Relaxed structures from a DFT study of Co on Si's site in SiC (F-43m)

They can include metastable forms and reference structures, such as a clean host or a free molecule. Learned potentials proposed many of the starting structures, and made any amorphous part.

A periodic cell (C128CoSi127, charge -1, net moment 2 μB), relaxed in HSE06:
256
Lattice="-8.6976 8.6976 8.6976 8.6976 -8.6976 8.6976 8.6976 8.6976 -8.6976" pbc="T T T"
C 7.6 7.541 -7.541
Si 8.695 6.507 -6.507
Si 6.551 8.688 -6.523
C 7.613 5.412 -5.412
C 11.955 5.434 -5.434
C 5.436 7.61 -5.428
C 9.783 7.603 -5.422
Si 4.347 4.348 -4.347
Si 8.697 4.337 -4.337
Si 6.525 6.518 -4.347
Si 10.869 6.522 -4.345
Si 4.352 8.696 -4.348
C 7.609 3.251 -3.251
C 11.961 3.26 -3.26
C 5.434 5.433 -3.258
C 9.785 5.43 -3.255
C 3.261 7.612 -3.261
C 7.61 7.608 -3.257
C 5.435 9.786 -3.258
Si 4.332 2.169 -2.169
Si 8.697 2.169 -2.168
Si 13.056 2.174 -2.174
Si 6.519 4.343 -2.171
Si 10.874 4.346 -2.172
Si 4.348 6.523 -2.174
Si 8.696 6.52 -2.173
Si 2.174 8.697 -2.175
Si 6.523 8.697 -2.174
Si 4.348 10.872 -2.174
C 3.239 1.086 -1.086
C 7.607 1.084 -1.084
C 11.968 1.086 -1.085
C 5.428 3.258 -1.086
C 9.787 3.257 -1.084
C 3.261 5.44 -1.088
C 7.609 5.432 -1.086
C 5.436 7.611 -1.086
C 9.783 7.61 -1.086
C 3.26 9.784 -1.087
C 5.435 11.959 -1.085
C 3.26 14.126 -1.087
Co -0.001 0 0
Si 4.325 0 0
Si 8.697 0 0
Si 13.068 0 0
Si 2.145 2.175 0.01
Si 6.515 2.171 0.001
Si 10.879 2.171 0
Si -0.001 4.35 0
Si 4.344 4.349 0.002
Si 8.697 4.345 0
Si 2.173 6.523 0.001
Si 6.522 6.522 0
Si 10.871 6.522 0
Si -0.001 8.698 0
Si 4.348 8.698 0
Si 2.173 10.872 0
Si -0.001 13.046 0
Si 4.344 13.046 -0.001
Si 2.145 15.221 -0.009
C 3.239 -1.086 1.086
C 7.607 -1.084 1.084
C 11.968 -1.086 1.086
C 5.425 1.086 1.086
C 9.787 1.084 1.084
C 14.155 1.086 1.086
C -1.087 3.275 1.095
C 3.26 3.269 1.088
C 7.607 3.257 1.085
C 11.965 3.258 1.087
C 1.086 5.44 1.089
C 5.435 5.437 1.086
C 9.785 5.432 1.086
C -1.087 7.611 1.088
C 3.26 7.611 1.087
C 7.61 7.609 1.086
C 1.086 9.784 1.088
C 5.436 9.785 1.087
C -1.088 11.955 1.089
C 3.261 11.956 1.088
C 1.085 14.12 1.095
C 1.096 1.157 1.157
Si 4.332 -2.169 2.169
Si 8.697 -2.169 2.169
Si 13.056 -2.174 2.174
Si 2.145 0.009 2.175
Si 6.515 0 2.171
Si 10.879 0 2.171
Si 0.001 2.191 2.191
Si 4.338 2.174 2.174
Si 8.697 2.169 2.169
Si 13.061 2.169 2.169
Si 6.52 4.346 2.172
Si 10.875 4.344 2.172
Si -2.173 4.352 2.175
Si 2.171 4.35 2.18
Si 0 6.524 2.178
Si 4.348 6.524 2.175
Si 8.697 6.52 2.174
Si -2.175 8.697 2.176
Si 2.174 8.698 2.176
Si 6.523 8.698 2.175
Si -0.001 10.871 2.178
Si 4.348 10.872 2.174
Si -2.172 13.045 2.18
Si 2.171 13.043 2.175
C 7.609 -3.251 3.252
C 11.961 -3.26 3.261
C 5.428 -1.086 3.259
C 9.787 -1.085 3.258
C -1.087 1.094 3.275
C 3.26 1.087 3.27
C 7.607 1.085 3.258
C 11.965 1.086 3.259
C -3.259 3.263 3.263
C 1.083 3.285 3.286
C 5.432 3.26 3.261
C 9.785 3.252 3.252
C -1.089 5.442 3.267
C 3.262 5.44 3.264
C 7.608 5.43 3.256
C 11.96 5.434 3.258
C -3.263 7.612 3.261
C 1.087 7.612 3.266
C 5.435 7.61 3.258
C 9.784 7.609 3.258
C -1.089 9.784 3.266
C 3.261 9.783 3.261
C -3.264 11.956 3.264
C 1.088 11.953 3.267
Si 4.347 -4.348 4.348
Si 8.697 -4.337 4.337
Si 6.519 -2.172 4.344
Si 10.874 -2.172 4.346
Si 4.344 0.001 4.349
Si 8.697 0 4.345
Si 6.52 2.172 4.346
Si 10.875 2.172 4.344
Si -4.349 4.348 4.348
Si 8.697 4.337 4.337
Si 6.525 6.523 4.346
Si 10.869 6.518 4.348
Si 4.352 8.699 4.349
Si -0.001 0 4.35
Si -2.173 2.175 4.352
Si 2.171 2.18 4.35
Si 4.349 4.35 4.35
Si -0.001 4.36 4.361
Si -2.178 6.526 4.352
Si 2.177 6.526 4.354
Si -0.001 8.698 4.353
Si -2.179 10.869 4.354
Si 2.176 10.87 4.352
C 7.613 -5.412 5.413
C 11.955 -5.435 5.435
C 5.434 -3.258 5.434
C 9.785 -3.255 5.431
C 3.261 -1.088 5.44
C 7.609 -1.086 5.433
C 1.086 1.089 5.44
C 5.435 1.086 5.437
C 9.785 1.086 5.433
C -1.089 3.267 5.443
C 3.262 3.264 5.44
C 7.608 3.255 5.431
C 11.96 3.258 5.434
C -3.265 5.437 5.438
C 1.087 5.446 5.446
C 5.438 5.435 5.435
C 9.781 5.412 5.413
C -1.091 7.613 5.441
C 3.268 7.611 5.44
C 7.611 7.603 5.423
C -3.269 9.784 5.44
C 1.089 9.782 5.441
C 5.436 9.785 5.428
Si 8.695 -6.507 6.507
Si 6.525 -4.348 6.518
Si 10.869 -4.346 6.523
Si 4.348 -2.174 6.523
Si 8.696 -2.174 6.521
Si 2.173 0 6.523
Si 6.522 0 6.523
Si 0 2.177 6.524
Si 4.348 2.175 6.524
Si 8.697 2.174 6.521
Si 6.525 4.346 6.523
Si 10.869 4.348 6.518
Si -2.178 4.351 6.526
Si 2.177 4.354 6.526
Si -4.36 6.524 6.524
Si -0.001 6.529 6.529
Si 4.364 6.528 6.529
Si 8.699 6.507 6.507
Si -2.183 8.697 6.527
Si 2.181 8.698 6.527
Si 6.551 8.707 6.523
C 7.6 -7.541 7.541
C 9.794 7.541 7.541
C 5.436 -5.428 7.611
C 9.783 -5.422 7.604
C 3.261 -3.261 7.612
C 7.61 -3.258 7.609
C 5.436 -1.087 7.611
C 9.783 -1.086 7.61
C -1.087 1.088 7.612
C 3.26 1.087 7.611
C 7.61 1.086 7.61
C 1.087 3.265 7.612
C 5.435 3.258 7.61
C 9.784 3.258 7.609
C -1.091 5.44 7.613
C 3.268 5.439 7.612
C 7.611 5.422 7.604
C -3.272 7.612 7.612
C 1.089 7.613 7.614
C 5.457 7.612 7.612
Si 6.551 -6.523 8.688
Si 4.352 -4.349 8.697
Si 6.523 -2.174 8.698
Si -0.001 0 8.698
Si 4.348 0 8.698
Si -2.175 2.175 8.698
Si 2.174 2.175 8.698
Si 6.523 2.174 8.698
Si 4.352 4.349 8.699
Si -0.001 4.353 8.698
Si -2.183 6.527 8.698
Si 2.181 6.527 8.698
Si 6.551 6.523 8.708
C 5.435 -3.258 9.786
C 3.26 -1.087 9.784
C 1.086 1.088 9.784
C 5.436 1.087 9.785
C -1.089 3.265 9.784
C 3.261 3.261 9.784
C -3.269 5.439 9.784
C 1.089 5.44 9.783
C 5.436 5.428 9.785
Si 4.348 -2.174 10.872
Si 2.173 0 10.872
Si -0.001 2.177 10.872
Si 4.348 2.174 10.872
Si -2.179 4.354 10.869
Si 2.176 4.352 10.87
C -1.088 1.089 11.955
C 3.261 1.088 11.956
C -3.264 3.264 11.956
C 1.088 3.267 11.953
Si -0.001 0 13.046
Si 4.344 -0.001 13.047
Si -2.172 2.18 13.045
Si 2.171 2.175 13.043
C 3.26 -1.087 14.126
C 1.085 1.094 14.12
Si 2.145 -0.01 15.221

A periodic cell (C128CoSi127, charge -1, net moment 4 μB), relaxed in HSE06:
256
Lattice="-8.6976 8.6976 8.6976 8.6976 -8.6976 8.6976 8.6976 8.6976 -8.6976" pbc="T T T"
C 7.557 7.558 -7.539
Si 8.688 6.523 -6.518
Si 6.523 8.689 -6.518
C 7.611 5.423 -5.42
C 5.422 7.611 -5.42
Si 4.347 4.348 -4.347
Si 8.696 4.344 -4.343
Si 6.521 6.522 -4.348
Si 4.344 8.697 -4.343
C 3.26 3.261 -3.262
C 7.61 3.256 -3.256
C 11.957 3.262 -3.263
C 5.434 5.434 -3.258
C 9.785 5.434 -3.258
C 3.256 7.611 -3.256
C 7.609 7.61 -3.26
C 5.434 9.786 -3.258
C 3.262 11.958 -3.263
Si 4.343 2.171 -2.171
Si 8.697 2.172 -2.172
Si 2.171 4.344 -2.171
Si 6.521 4.347 -2.173
Si 10.872 4.349 -2.174
Si 4.346 6.522 -2.173
Si 8.697 6.523 -2.175
Si 2.171 8.698 -2.172
Si 6.522 8.697 -2.175
Si 4.348 10.873 -2.174
C 3.259 1.087 -1.088
C 7.609 1.086 -1.086
C 11.961 1.087 -1.087
C 1.086 3.26 -1.088
C 5.435 3.261 -1.087
C 9.785 3.26 -1.086
C 3.26 5.435 -1.087
C 7.61 5.435 -1.087
C 1.085 7.61 -1.086
C 5.435 7.611 -1.087
C 3.259 9.786 -1.086
C 1.086 11.961 -1.087
Co -0.001 0 0
Si 4.34 0 0
Si 8.697 0 0
Si 13.054 0 0
Si 2.165 2.166 0.011
Si 6.519 2.173 0.001
Si 10.875 2.173 0
Si -0.001 4.34 0
Si 4.349 4.349 0.002
Si 8.697 4.348 0
Si 2.172 6.52 0.001
Si 6.523 6.524 0
Si -0.001 8.698 0
Si 4.347 8.698 0
Si 2.172 10.875 0
Si -0.001 13.055 0
C 3.259 -1.087 1.088
C 7.609 -1.086 1.086
C 11.961 -1.087 1.088
C 5.434 1.087 1.088
C 9.785 1.086 1.086
C 14.135 1.087 1.088
C -1.088 3.26 1.089
C 3.269 3.269 1.088
C 7.609 3.26 1.086
C 11.959 3.261 1.087
C 1.086 5.434 1.088
C 5.437 5.438 1.086
C 9.784 5.435 1.087
C -1.086 7.61 1.086
C 3.26 7.61 1.086
C 7.61 7.611 1.087
C 1.085 9.786 1.086
C 5.435 9.785 1.087
C -1.087 11.961 1.088
C 3.26 11.96 1.087
C 1.086 14.135 1.089
C 1.139 1.14 1.158
Si 4.343 -2.171 2.172
Si 8.697 -2.172 2.172
Si 13.049 -2.174 2.177
Si 2.174 0.009 2.179
Si 6.52 0 2.174
Si 10.874 0 2.174
Si 0.008 2.174 2.179
Si 4.345 2.174 2.177
Si 8.697 2.172 2.172
Si 13.051 2.171 2.172
Si -2.172 4.344 2.172
Si 2.174 4.346 2.177
Si 6.522 4.349 2.174
Si 10.873 4.347 2.173
Si 0 6.52 2.174
Si 4.348 6.523 2.174
Si 8.697 6.523 2.176
Si -2.172 8.698 2.172
Si 2.171 8.698 2.172
Si 6.522 8.698 2.176
Si -0.001 10.875 2.174
Si 4.346 10.873 2.173
Si -2.175 13.05 2.177
Si 2.171 13.051 2.172
C 3.26 -3.261 3.262
C 7.61 -3.256 3.256
C 11.957 -3.262 3.263
C 1.089 -1.089 3.268
C 5.435 -1.087 3.263
C 9.785 -1.087 3.262
C -1.09 1.089 3.268
C 3.274 1.086 3.278
C 7.609 1.087 3.262
C 11.959 1.087 3.263
C -3.262 3.261 3.262
C 1.086 3.275 3.278
C 5.437 3.262 3.263
C 9.784 3.256 3.256
C -1.088 5.436 3.263
C 3.262 5.437 3.263
C 7.609 5.434 3.259
C -3.257 7.611 3.256
C 1.086 7.61 3.262
C 5.434 7.61 3.259
C -1.087 9.785 3.262
C 3.256 9.784 3.256
C -3.263 11.958 3.263
C 1.087 11.959 3.263
Si 4.347 -4.348 4.348
Si 8.696 -4.345 4.343
Si 2.172 -2.173 4.349
Si 6.522 -2.174 4.348
Si -0.001 0 4.346
Si 8.697 0 4.349
Si -2.173 2.173 4.349
Si 2.175 2.176 4.35
Si 10.872 2.174 4.348
Si -4.348 4.348 4.348
Si 8.698 4.344 4.343
Si -2.175 6.523 4.348
Si 6.524 6.525 4.349
Si -0.001 8.698 4.349
Si 4.344 8.699 4.343
Si 2.174 10.873 4.348
Si 10.871 -2.175 4.351
Si 4.353 0.001 4.355
Si 6.523 2.175 4.351
Si 0 4.353 4.355
Si 4.35 4.35 4.351
Si 2.174 6.523 4.351
Si -2.176 10.872 4.351
C 5.435 -3.26 5.435
C 9.784 -3.262 5.435
C 3.263 -1.088 5.439
C 7.61 -1.088 5.437
C 1.087 1.088 5.438
C 5.441 1.087 5.442
C 9.784 1.088 5.437
C -1.089 3.263 5.439
C 3.263 3.263 5.44
C 7.61 3.262 5.435
C -3.261 5.435 5.435
C 1.086 5.441 5.442
C 5.436 5.437 5.436
C 9.783 5.423 5.42
C -1.088 7.611 5.437
C 3.261 7.61 5.435
C 7.608 7.608 5.43
C -3.262 9.785 5.435
C 1.087 9.784 5.437
C 5.422 9.784 5.42
Si 6.523 -4.352 6.521
Si 4.348 -2.175 6.524
Si 8.697 -2.177 6.524
Si 2.174 0 6.523
Si 6.525 0 6.526
Si 0 2.175 6.523
Si 4.35 2.176 6.525
Si 8.697 2.177 6.524
Si -2.176 4.349 6.524
Si 2.175 4.351 6.525
Si 6.526 4.354 6.526
Si 10.871 4.352 6.521
Si -4.352 6.523 6.521
Si -0.001 6.526 6.526
Si 4.353 6.526 6.526
Si 8.706 6.523 6.519
Si -2.178 8.697 6.524
Si 2.177 8.698 6.524
Si 6.523 8.706 6.519
Si 4.351 10.872 6.521
C 5.428 -5.428 7.611
C 3.259 -3.26 7.612
C 7.61 -3.263 7.61
C 1.086 -1.087 7.611
C 5.437 -1.088 7.612
C -1.087 1.087 7.611
C 3.262 1.087 7.611
C 7.611 1.088 7.612
C -3.26 3.26 7.612
C 1.087 3.262 7.611
C 5.436 3.262 7.611
C -5.429 5.428 7.611
C -1.089 5.438 7.612
C 3.262 5.437 7.611
C 7.61 5.438 7.61
C -3.264 7.611 7.61
C 1.087 7.612 7.612
C 5.437 7.611 7.61
Si 6.531 -6.532 8.687
Si 4.348 -4.348 8.696
Si 2.173 -2.174 8.698
Si 6.524 -2.178 8.697
Si -0.001 0 8.698
Si 4.349 0 8.698
Si -2.174 2.174 8.698
Si 2.173 2.174 8.698
Si 6.524 2.178 8.698
Si -4.349 4.348 8.696
Si -0.001 4.35 8.698
Si 4.348 4.348 8.7
Si -6.532 6.532 8.687
Si -2.178 6.525 8.697
Si 2.177 6.525 8.698
Si 6.531 6.532 8.709
C 5.436 -3.262 9.785
C 3.262 -1.087 9.785
C 1.086 1.087 9.785
C 5.437 1.088 9.784
C -1.088 3.262 9.785
C 3.259 3.26 9.784
C -3.263 5.437 9.785
C 1.087 5.438 9.784
C 5.428 5.428 9.785
Si 4.35 -2.176 10.871
Si 2.174 0 10.873
Si -0.001 2.175 10.873
Si 4.348 2.175 10.872
Si 2.174 4.349 10.872
Si -2.176 4.351 10.871
C 3.263 -3.263 11.956
C 1.087 -1.088 11.958
C -1.088 1.088 11.958
C 3.263 1.088 11.956
C -3.264 3.263 11.956
C 1.087 3.263 11.956
Si 2.175 -2.176 13.046
Si 4.353 -0.001 13.041
Si -2.177 2.176 13.046
Si 2.172 2.173 13.047
Si -0.001 0 13.05
C 3.274 -1.086 14.118
C 1.089 1.089 14.128
C -1.087 3.275 14.118
Si 2.174 -0.009 15.216
Si -0.009 2.174 15.216
C 1.139 -1.14 16.238
C -1.14 1.14 16.238

A periodic cell (C128CoSi127, charge +1), relaxed in DD-r2SCAN (15.3% exact exchange):
256
Lattice="-8.6886 8.6886 8.6886 8.6886 -8.6886 8.6886 8.6886 8.6886 -8.6886" pbc="T T T"
C 7.61 7.611 -7.61
Si 8.715 6.51 -6.509
Si 6.509 8.716 -6.509
C 7.603 5.437 -5.436
C 5.436 7.604 -5.436
Si 4.347 4.348 -4.347
Si 8.692 4.344 -4.343
Si 6.518 6.52 -4.344
Si 4.343 8.694 -4.343
C 3.259 3.261 -3.26
C 7.602 3.261 -3.26
C 11.949 3.256 -3.255
C 5.432 5.433 -3.261
C 9.775 5.429 -3.256
C 3.26 7.603 -3.26
C 7.602 7.603 -3.258
C 5.428 9.776 -3.256
C 3.254 11.95 -3.255
Si 4.352 2.178 -2.178
Si 8.688 2.173 -2.172
Si 13.032 2.169 -2.169
Si 6.518 4.347 -2.173
Si 10.861 4.342 -2.169
Si 2.177 4.353 -2.178
Si 4.346 6.519 -2.173
Si 8.688 6.516 -2.17
Si 2.172 8.689 -2.172
Si 6.515 8.69 -2.17
Si 4.34 10.862 -2.169
Si 2.168 13.033 -2.169
C 3.264 1.089 -1.089
C 7.601 1.087 -1.086
C 11.946 1.085 -1.085
C 1.088 3.265 -1.089
C 5.431 3.26 -1.087
C 9.774 3.258 -1.085
C 3.259 5.432 -1.087
C 7.602 5.431 -1.086
C 1.086 7.603 -1.086
C 5.43 7.603 -1.086
C 3.257 9.775 -1.085
C 1.084 11.947 -1.085
Co -0.001 0 0
Si 4.349 0 0
Si 8.687 0 0
Si 13.025 0 0
Si 2.178 2.179 -0.027
Si 6.517 2.173 -0.001
Si 10.858 2.173 0.001
Si 4.344 4.345 -0.005
Si 8.687 4.344 0
Si -0.001 4.351 0
Si 2.171 6.518 -0.001
Si 6.515 6.516 0
Si -0.001 8.689 0
Si 4.343 8.689 0
Si 2.171 10.859 0.001
Si -0.001 13.027 0
C 3.264 -1.089 1.09
C 7.601 -1.087 1.087
C 11.946 -1.085 1.086
C 1.077 1.078 1.078
C 5.429 1.085 1.086
C 9.773 1.087 1.087
C 14.111 1.089 1.09
C -1.091 3.265 1.09
C 3.251 3.252 1.085
C 7.601 3.258 1.086
C 11.944 3.26 1.088
C 1.084 5.43 1.086
C 5.427 5.428 1.086
C 9.773 5.431 1.087
C -1.088 7.603 1.087
C 3.257 7.602 1.086
C 7.601 7.602 1.086
C 1.086 9.775 1.087
C 5.43 9.774 1.087
C -1.086 11.947 1.086
C 3.259 11.945 1.088
C 1.088 14.112 1.09
Si 4.352 -2.178 2.179
Si 8.688 -2.173 2.173
Si 13.032 -2.169 2.169
Si 2.178 -0.027 2.179
Si 6.517 -0.001 2.173
Si 10.858 0.001 2.173
Si -0.028 2.179 2.179
Si 4.343 2.169 2.169
Si 8.687 2.173 2.173
Si 13.023 2.178 2.179
Si 2.168 4.344 2.169
Si 6.514 4.342 2.17
Si 10.857 4.347 2.174
Si -2.179 4.353 2.179
Si -0.002 6.518 2.173
Si 4.34 6.515 2.17
Si 8.686 6.516 2.171
Si -2.174 8.689 2.173
Si 2.172 8.688 2.173
Si 6.515 8.688 2.171
Si 0 10.859 2.173
Si 4.346 10.858 2.174
Si -2.17 13.033 2.169
Si 2.177 13.024 2.179
C 3.259 -3.261 3.261
C 7.602 -3.261 3.261
C 11.949 -3.256 3.256
C 1.088 -1.089 3.265
C 5.431 -1.088 3.26
C 9.774 -1.086 3.258
C -1.091 1.089 3.265
C 3.251 1.085 3.252
C 7.601 1.086 3.258
C 11.944 1.088 3.26
C -3.262 3.261 3.261
C 1.083 3.252 3.252
C 5.426 3.256 3.256
C 9.773 3.261 3.261
C -1.089 5.432 3.26
C 3.254 5.427 3.256
C 7.6 5.429 3.257
C -3.262 7.603 3.261
C 1.084 7.602 3.258
C 5.428 7.601 3.257
C -1.087 9.775 3.258
C 3.26 9.774 3.261
C -3.257 11.95 3.256
C 1.086 11.945 3.26
Si 4.347 -4.348 4.348
Si 8.692 -4.344 4.344
Si 6.518 -2.174 4.347
Si 10.861 -2.17 4.342
Si 4.344 -0.005 4.345
Si 8.687 0 4.345
Si 2.168 2.169 4.345
Si 6.514 2.17 4.342
Si 10.857 2.174 4.347
Si -4.349 4.348 4.348
Si -0.006 4.345 4.345
Si 4.34 4.341 4.341
Si 8.682 4.344 4.344
Si -2.175 6.519 4.347
Si 2.168 6.515 4.342
Si 6.509 6.51 4.336
Si -4.345 8.694 4.344
Si -0.001 8.689 4.345
Si 4.343 8.684 4.344
Si -2.171 10.862 4.342
Si 2.173 10.858 4.347
Si 2.177 -2.178 4.354
Si -0.001 0 4.351
Si -2.179 2.178 4.354
C 7.603 -5.437 5.437
C 5.432 -3.261 5.433
C 9.775 -3.256 5.429
C 3.259 -1.088 5.433
C 7.602 -1.086 5.431
C 1.084 1.085 5.431
C 5.427 1.085 5.428
C 9.773 1.086 5.431
C -1.089 3.26 5.433
C 3.254 3.256 5.428
C 7.6 3.256 5.429
C -3.263 5.433 5.433
C 1.084 5.428 5.428
C 5.427 5.428 5.428
C 9.772 5.437 5.437
C -5.438 7.604 5.437
C -1.087 7.603 5.431
C 3.255 7.601 5.429
C 7.598 7.599 5.424
C -3.257 9.776 5.429
C 1.085 9.774 5.431
C 5.435 9.773 5.437
Si 8.715 -6.51 6.51
Si 6.518 -4.344 6.52
Si 4.346 -2.174 6.519
Si 8.688 -2.17 6.516
Si 2.171 -0.001 6.519
Si 6.515 -0.001 6.516
Si -0.002 2.173 6.519
Si 4.34 2.17 6.515
Si 8.686 2.17 6.516
Si -2.175 4.347 6.519
Si 2.168 4.342 6.515
Si 6.509 4.335 6.511
Si -4.345 6.52 6.52
Si -0.002 6.516 6.516
Si 4.334 6.51 6.511
Si 8.66 6.51 6.51
Si -6.511 8.716 6.51
Si -2.171 8.69 6.516
Si 2.169 8.688 6.516
Si 6.509 8.661 6.51
C 7.61 -7.611 7.611
C 5.435 -5.437 7.604
C 3.26 -3.261 7.604
C 7.602 -3.258 7.604
C 1.086 -1.087 7.603
C 5.43 -1.086 7.603
C -1.088 1.087 7.603
C 3.257 1.086 7.603
C 7.601 1.086 7.602
C -3.262 3.261 7.604
C 1.084 3.258 7.603
C 5.428 3.256 7.601
C -5.438 5.437 7.604
C -1.087 5.431 7.603
C 3.255 5.429 7.601
C 7.598 5.424 7.6
C -7.612 7.611 7.611
C -3.259 7.603 7.604
C 1.085 7.602 7.602
C 5.422 7.599 7.6
Si 6.509 -6.51 8.716
Si 4.343 -4.344 8.694
Si 2.172 -2.173 8.69
Si 6.515 -2.17 8.69
Si -0.001 0 8.689
Si 4.343 0 8.689
Si -2.174 2.173 8.69
Si 2.172 2.173 8.688
Si 6.515 2.17 8.688
Si -4.345 4.344 8.694
Si -0.001 4.344 8.689
Si 4.343 4.344 8.684
Si -6.511 6.51 8.716
Si -2.171 6.516 8.69
Si 2.169 6.516 8.688
Si 6.509 6.51 8.662
C 5.428 -3.256 9.777
C 3.257 -1.086 9.775
C 1.086 1.087 9.775
C 5.43 1.086 9.775
C -1.087 3.258 9.775
C 3.26 3.261 9.774
C -3.257 5.429 9.777
C 1.085 5.431 9.775
C 5.436 5.437 9.774
Si 4.34 -2.17 10.863
Si 2.171 0.001 10.859
Si 0 2.173 10.859
Si 4.346 2.174 10.859
Si -2.171 4.342 10.863
Si 2.173 4.347 10.859
C 1.084 -1.085 11.947
C -1.086 1.085 11.947
C 3.259 1.088 11.945
C 1.086 3.26 11.945
C 3.254 -3.256 11.95
C -3.257 3.256 11.95
Si 2.168 -2.169 13.033
Si -0.001 0 13.027
Si -2.17 2.169 13.033
Si 2.177 2.178 13.024
C 1.088 1.089 14.113
